Relaxed point defects in V2O5 (Pmmn)

Each is one defect in a periodic cell, named by the atoms that it adds and removes. Nearby atoms may have rearranged, and its site needn't be the most stable one. Unless it was free, the lattice is the bulk crystal's, which may come from another functional.

One V vacancy (O80V31, net moment 1 μB), relaxed in r2SCAN:
111
Lattice="0 7.0813 -8.7479 0 -7.0813 -8.7479 -11.52 0 -17.4959" pbc="T T T"
O -10.756 -0.962 -30.676
O -10.314 -2.675 -28.29
O -10.321 0.855 -28.249
V -6.931 0.877 -26.794
V -10.339 -2.674 -26.722
V -10.344 0.869 -26.689
V -10.353 4.413 -26.71
O -10.715 -4.46 -26.27
O -8.623 -2.668 -26.266
O -8.607 0.874 -26.262
O -10.74 2.648 -26.254
O -10.721 -0.909 -26.232
O -10.264 -2.645 -23.988
O -10.348 0.94 -23.992
O -6.933 0.858 -23.979
O -10.39 4.45 -24.002
O -6.933 -2.666 -23.928
O -9.717 -5.412 -22.444
V -10.306 -2.563 -22.415
V -6.911 -2.647 -22.355
V -10.363 0.942 -22.415
V -6.934 0.874 -22.406
V -10.431 4.469 -22.418
V -7.011 4.396 -22.348
O -10.698 -0.867 -21.952
O -8.645 0.877 -21.961
O -10.593 -4.448 -21.858
O -8.622 -2.668 -21.89
O -6.548 -0.884 -21.897
O -4.957 0.875 -21.879
O -10.76 2.632 -21.906
O -6.557 2.626 -21.923
O -8.685 4.32 -21.919
O -6.547 -4.423 -21.848
O -8.766 -5.667 -21.615
V -4.577 -0.865 -21.388
O -4.542 -0.845 -19.816
O -4.579 2.646 -19.824
O -6.999 -6.189 -19.629
O -6.972 -2.628 -19.566
O -10.303 0.864 -19.627
O -6.987 0.869 -19.562
O -6.983 4.375 -19.597
O -10.319 -2.668 -19.534
V -10.36 0.867 -18.056
V -6.938 -2.656 -17.993
V -6.955 0.875 -17.992
V -6.93 4.409 -18.025
O -6.548 -4.436 -17.567
O -6.542 6.186 -17.595
O -8.638 -2.667 -17.505
O -4.978 -2.654 -17.485
O -10.73 -0.879 -17.525
O -6.565 -0.886 -17.505
O -2.896 -0.88 -17.474
O -8.669 0.871 -17.505
O -4.992 0.877 -17.463
O -0.79 0.874 -17.524
O -6.566 2.64 -17.52
O -4.973 4.405 -17.509
O -2.884 2.632 -17.449
V -4.593 -4.435 -17.039
V -4.602 -0.892 -16.995
V -1.179 -0.892 -17.018
V -4.601 2.647 -17.006
O -4.573 -4.443 -15.467
O -4.561 6.189 -15.494
O -4.582 -0.897 -15.42
O -1.197 -0.858 -15.449
O -1.144 2.612 -15.44
O -4.601 2.661 -15.432
O -6.984 -2.638 -15.174
O -7.083 0.86 -15.062
V -6.825 0.846 -13.515
O -0.849 -2.715 -13.161
O -4.961 0.861 -13.183
O -2.918 -4.443 -13.129
O -5.038 -2.639 -13.096
O -2.858 -1.002 -13.067
O -6.749 -0.861 -13.069
O -1.042 0.88 -13.139
O -2.916 2.765 -13.132
O -0.657 4.343 -13.123
O -4.982 4.438 -13.085
O -2.865 6.107 -13.125
V -1.195 -4.455 -12.662
V -4.61 -4.415 -12.65
V -4.494 -0.924 -12.653
V -1.008 -0.863 -12.654
V -1.207 2.545 -12.676
V -4.59 2.676 -12.645
O -1.218 -4.453 -11.087
O -4.536 -0.87 -11.074
O -1.036 -0.875 -11.08
O -4.552 2.619 -11.074
O -1.205 2.568 -11.1
O -1.17 6.138 -11.114
O -2.864 -0.911 -8.769
O -4.971 0.877 -8.775
O -2.885 2.65 -8.762
O -0.786 -2.684 -8.734
O -0.796 0.864 -8.711
O -0.805 4.423 -8.73
V -1.164 -4.447 -8.267
V -4.58 -0.895 -8.319
V -1.165 -0.909 -8.262
V -1.181 2.641 -8.268
O -1.214 -0.928 -6.688
O -1.237 2.638 -6.698
O -0.811 0.839 -4.39
V -1.153 -0.947 -3.937
